Relaxed structures: I4/m Nb5Se4(110) on Fm-3m CaF2(111)

4 cells of Nb5Se4(110) on 7 of CaF2(111), with [001] along [1-21]; the film is strained by −3.5% and −4.1% in the plane and +3.0% along its normal. The learned potential PET-MAD placed the film on the substrate, for up to three pairs of terminations. DFT then relaxed up to 6 Å on each side of the interface, with the rest of the substrate held and the rest of the film rigid, and the same atoms of each slab alone.

The interface (42 Ca, 84 F, 40 Nb and 32 Se atoms), relaxed in r2SCAN+rVV10:
198
Lattice="0 6.6465 0 -13.4308 -3.3233 0 0 0 46.08" pbc="T T F"
F -13.427 -3.321 6.95
F -11.508 0.002 6.95
F -7.67 0.002 6.95
F -3.833 0.002 6.95
F -9.589 3.325 6.95
F -5.752 3.325 6.95
F -1.914 3.325 6.95
Ca -11.51 -2.217 7.759
Ca -13.429 1.106 7.759
Ca -9.591 1.106 7.759
Ca -5.754 1.106 7.759
Ca -1.917 1.106 7.759
Ca -7.673 4.429 7.759
Ca -3.835 4.429 7.759
F -13.426 -1.108 8.55
F -9.589 -1.108 8.55
F -5.752 -1.108 8.55
F -11.508 2.216 8.55
F -7.67 2.216 8.55
F -3.833 2.216 8.55
F -1.914 5.539 8.55
F -11.512 -2.216 10.092
F -9.593 1.107 10.092
F -5.756 1.107 10.092
F -1.918 1.107 10.092
F -7.674 4.431 10.092
F -3.837 4.431 10.092
F 0 4.43 10.092
Ca -9.597 -1.108 10.876
Ca -5.76 -1.108 10.876
Ca -11.516 2.215 10.876
Ca -7.678 2.215 10.876
Ca -3.841 2.215 10.876
Ca -0.004 2.215 10.876
Ca -1.922 5.538 10.876
F -11.512 -0.002 11.664
F -7.675 -0.002 11.664
F -3.837 -0.002 11.664
F -9.593 3.322 11.664
F -5.756 3.322 11.664
F -1.919 3.322 11.664
F 0 6.645 11.664
F -9.593 -1.108 13.236
F -5.756 -1.108 13.236
F -11.512 2.216 13.236
F -7.675 2.216 13.236
F -3.837 2.216 13.236
F 0 2.215 13.236
F -1.919 5.539 13.236
Ca -11.512 0 14.019
Ca -7.675 0 14.019
Ca -3.837 0 14.019
Ca 0 0 14.019
Ca -9.593 3.323 14.019
Ca -5.756 3.323 14.019
Ca -1.919 3.323 14.019
F -11.512 -2.216 14.802
F -9.593 1.108 14.802
F -5.756 1.108 14.802
F -1.919 1.108 14.802
F -7.675 4.431 14.802
F -3.837 4.431 14.802
F 0 4.431 14.802
F -11.512 0 16.369
F -7.675 0 16.369
F -3.837 0 16.369
F 0 0 16.369
F -9.593 3.323 16.369
F -5.756 3.323 16.369
F -1.919 3.323 16.369
Ca -11.512 -2.216 17.152
Ca -9.593 1.108 17.152
Ca -5.756 1.108 17.152
Ca -1.919 1.108 17.152
Ca -7.675 4.431 17.152
Ca -3.837 4.431 17.152
Ca 0 4.431 17.152
F -9.593 -1.108 17.935
F -5.756 -1.108 17.935
F -11.512 2.216 17.935
F -7.675 2.216 17.935
F -3.837 2.216 17.935
F 0 2.215 17.935
F -1.919 5.539 17.935
F -11.52 -2.19 19.514
F -9.588 1.099 19.486
F -5.739 1.067 19.513
F -1.917 1.119 19.481
F -7.669 4.418 19.476
F -3.82 4.426 19.49
F -0.005 4.473 19.509
Ca -11.494 2.263 20.242
Ca -9.593 -1.123 20.303
Ca -5.753 -1.133 20.275
Ca -7.655 2.175 20.267
Ca -3.84 2.19 20.262
Ca -0.014 2.27 20.294
Ca -1.884 5.544 20.304
F -11.518 0.082 21.044
F -5.752 3.321 21.022
F -7.706 -0.074 21.088
F -3.743 -0.058 21.098
F -0.06 0.127 21.12
F -9.498 3.287 21.055
F -1.977 3.311 21.077
F -11.509 2.471 22.468
F -9.801 -1.21 22.628
F -5.685 -1.098 22.574
F -7.525 2.054 22.582
F -3.962 2.128 22.578
F -0.006 2.48 22.683
F -1.701 5.393 22.78
Ca -5.789 3.279 23.335
Ca -7.647 -0.063 23.441
Ca -3.763 -0.136 23.406
Ca -11.472 0.195 23.361
Ca -2.108 3.235 23.412
Ca -9.533 3.251 23.391
Ca -13.363 -3.083 23.473
F -7.684 4.38 23.742
F -9.55 1.076 23.952
F -1.969 1.094 23.953
F -3.955 4.327 24.212
F -5.52 0.839 24.461
F -11.775 -1.673 24.625
F -12.178 1.989 24.696
Se -7.571 2.23 26.19
Se -0.872 3.734 26.185
Se -7.349 -1.135 26.467
Se -0.626 0.438 26.579
Nb -12.174 -1.055 26.834
Nb -5.503 0.713 26.781
Nb -12.207 1.887 26.845
Nb -5.485 3.685 26.922
Se -10.317 3.758 27.276
Se -3.606 5.508 27.273
Se -10.181 0.453 27.389
Se -3.498 2.156 27.391
Nb -7.874 0.661 28.42
Nb -1.181 2.301 28.427
Nb -7.928 3.669 28.399
Nb -1.229 5.265 28.417
Nb -12.489 -2.858 28.948
Nb -5.772 -1.165 28.958
Nb -5.688 2.165 29.135
Nb -12.41 0.471 29.156
Nb -10.319 -1.243 29.477
Nb -3.597 0.436 29.472
Nb -10.306 2.189 29.49
Nb -3.59 3.864 29.499
Se -7.96 -1.17 30.493
Se -1.243 0.473 30.486
Se -7.998 2.152 30.622
Se -1.293 3.803 30.648
Nb -12.865 -1.177 31.394
Nb -6.149 0.484 31.394
Nb -12.865 2.146 31.394
Nb -6.149 3.808 31.394
Se -10.816 0.49 31.512
Se -4.101 2.152 31.512
Se -10.816 3.813 31.512
Se -4.101 5.475 31.512
Se -7.331 0.475 33.737
Se -0.615 2.137 33.737
Se -7.331 3.798 33.737
Se -0.615 5.46 33.737
Nb -11.999 -2.845 33.861
Nb -5.284 -1.183 33.861
Nb -11.999 0.478 33.861
Nb -5.284 2.14 33.861
Se -10.19 -1.185 34.684
Se -3.475 0.476 34.684
Se -10.19 2.138 34.684
Se -3.475 3.8 34.684
Nb -7.885 -1.184 35.772
Nb -1.169 0.477 35.772
Nb -7.885 2.139 35.772
Nb -1.169 3.801 35.772
Nb -12.447 -1.182 36.113
Nb -5.731 0.48 36.113
Nb -12.447 2.141 36.113
Nb -5.731 3.803 36.113
Nb -10.269 0.475 36.956
Nb -3.553 2.137 36.956
Nb -10.269 3.798 36.956
Nb -3.553 5.46 36.956
Se -7.816 0.474 37.9
Se -1.101 2.136 37.9
Se -7.816 3.797 37.9
Se -1.101 5.459 37.9
Nb -12.548 -2.849 38.356
Nb -5.833 -1.187 38.356
Nb -12.548 0.474 38.356
Nb -5.833 2.136 38.356
Se -10.63 -1.186 39.101
Se -3.915 0.476 39.101
Se -10.63 2.138 39.101
Se -3.915 3.799 39.101

The strained slab of I4/m Nb5Se4(110) alone (40 Nb and 32 Se atoms), relaxed in r2SCAN+rVV10:
72
Lattice="0 6.6465 0 -13.4308 -3.3233 0 0 0 25.92" pbc="T T F"
Se -7.418 -1.142 6.468
Se -0.703 0.521 6.469
Se -7.202 2.186 6.734
Se -0.483 3.847 6.74
Nb -12.097 -1.313 7.216
Nb -5.384 0.352 7.217
Nb -12.091 2.359 7.206
Nb -5.378 4.018 7.206
Se -10.189 0.523 7.577
Se -3.474 2.184 7.578
Se -10.07 3.847 7.698
Se -3.357 5.509 7.697
Nb -7.795 0.365 8.682
Nb -1.081 2.024 8.684
Nb -7.746 4.004 8.713
Nb -1.032 5.668 8.714
Nb -12.356 0.521 9.271
Nb -5.639 2.183 9.274
Nb -12.263 -2.79 9.453
Nb -5.547 -1.129 9.453
Nb -10.166 -1.078 9.791
Nb -3.45 0.582 9.791
Nb -10.181 2.128 9.782
Nb -3.465 3.791 9.782
Se -7.829 2.185 10.796
Se -1.113 3.847 10.796
Se -7.862 -1.131 10.917
Se -1.147 0.53 10.919
Nb -12.736 -1.136 11.702
Nb -6.021 0.526 11.702
Nb -12.736 2.188 11.702
Nb -6.021 3.849 11.702
Se -10.688 0.532 11.82
Se -3.973 2.193 11.82
Se -10.688 3.855 11.82
Se -3.973 5.516 11.82
Se -7.202 0.516 14.045
Se -0.487 2.178 14.045
Se -7.202 3.84 14.045
Se -0.487 5.501 14.045
Nb -11.87 -2.803 14.169
Nb -5.155 -1.142 14.169
Nb -11.87 0.52 14.169
Nb -5.155 2.182 14.169
Se -10.062 -1.144 14.992
Se -3.346 0.518 14.992
Se -10.062 2.179 14.992
Se -3.346 3.841 14.992
Nb -7.756 -1.143 16.08
Nb -1.041 0.519 16.08
Nb -7.756 2.18 16.08
Nb -1.041 3.842 16.08
Nb -12.318 -1.14 16.42
Nb -5.603 0.521 16.42
Nb -12.318 2.183 16.42
Nb -5.603 3.845 16.42
Nb -10.14 0.517 17.264
Nb -3.425 2.178 17.264
Nb -10.14 3.84 17.264
Nb -3.425 5.501 17.264
Se -7.688 0.515 18.208
Se -0.972 2.177 18.208
Se -7.688 3.839 18.208
Se -0.972 5.5 18.208
Nb -12.419 -2.807 18.663
Nb -5.704 -1.146 18.663
Nb -12.419 0.516 18.663
Nb -5.704 2.178 18.663
Se -10.502 -1.144 19.409
Se -3.786 0.517 19.409
Se -10.502 2.179 19.409
Se -3.786 3.841 19.409
